Relaxed crystal structures

SrCaZnP2 (Cmc21), relaxed in HSE06:
{"group": "Cmc2_1", "cell": {"a": 4.098, "b": 16.145, "c": 7.387}, "sites": [["Sr", "4a", 0, 0.0347, 0], ["Ca", "4a", 0, 0.2056, 0.3365], ["Zn", "4a", 0, 0.3854, 0.1158], ["P", "4a", 0, 0.1726, 0.7274], ["P", "4a", 0, 0.4278, 0.8013]]}

CaBe2Sb2 (C2/m), relaxed in HSE06:
{"group": "C2/m", "cell": {"a": 7.208, "b": 4.176, "c": 14.598, "beta": 89.35}, "sites": [["Ca", "4i", 0.0246, 0, 0.2498], ["Sb", "4i", 0.3571, 0, 0.3901], ["Sb", "4i", 0.6972, 0, 0.109], ["Be", "4i", 0.3102, 0, 0.5643], ["Be", "4i", 0.6351, 0, 0.9362]]}

CaBe2Sb2 (C2/m), relaxed in HSE06:
{"group": "C2/m", "cell": {"a": 7.201, "b": 4.18, "c": 7.305, "beta": 87.16}, "sites": [["Ca", "2c", 0, 0, 0.5], ["Sb", "4i", 0.6853, 0, 0.2186], ["Be", "4i", 0.6436, 0, 0.8722]]}

LiCaAlBi2 (P3m1), relaxed in HSE06:
{"group": "P3m1", "cell": {"a": 4.595, "c": 7.681}, "sites": [["Ca", "1a", 0, 0, 0], ["Al", "1b", "1/3", "2/3", 0.5691], ["Bi", "1b", "1/3", "2/3", 0.2192], ["Li", "1c", "2/3", "1/3", 0.3301], ["Bi", "1c", "2/3", "1/3", 0.7153]]}

LiCaAlBi2 (P2/m), relaxed in HSE06:
{"group": "P2/m", "cell": {"a": 8.035, "b": 4.563, "c": 7.579, "beta": 90.37}, "sites": [["Ca", "1a", 0, 0, 0], ["Ca", "1e", 0.5, 0.5, 0], ["Al", "2m", 0.334, 0, 0.6263], ["Bi", "2m", 0.3394, 0, 0.259], ["Li", "2n", 0.8294, 0.5, 0.6231], ["Bi", "2n", 0.8339, 0.5, 0.2483]]}

Ca2PtH2 (I4/mmm), relaxed in HSE06:
{"group": "I4/mmm", "cell": {"a": 3.627, "c": 12.372}, "sites": [["Pt", "2a", 0, 0, 0], ["Ca", "4e", 0, 0, 0.358], ["H", "4d", 0, 0.5, 0.25]]}

Ca2PtH2 (P-3m1), relaxed in HSE06:
{"group": "P-3m1", "cell": {"a": 3.922, "c": 6.751}, "sites": [["Pt", "1a", 0, 0, 0], ["Ca", "2d", "1/3", "2/3", 0.2666], ["H", "2d", "1/3", "2/3", 0.6146]]}

LiCaAlSb2 (P3m1), relaxed in HSE06:
{"group": "P3m1", "cell": {"a": 4.483, "c": 7.535}, "sites": [["Ca", "1a", 0, 0, 0], ["Al", "1b", "1/3", "2/3", 0.5715], ["Sb", "1b", "1/3", "2/3", 0.2248], ["Li", "1c", "2/3", "1/3", 0.3289], ["Sb", "1c", "2/3", "1/3", 0.7112]]}
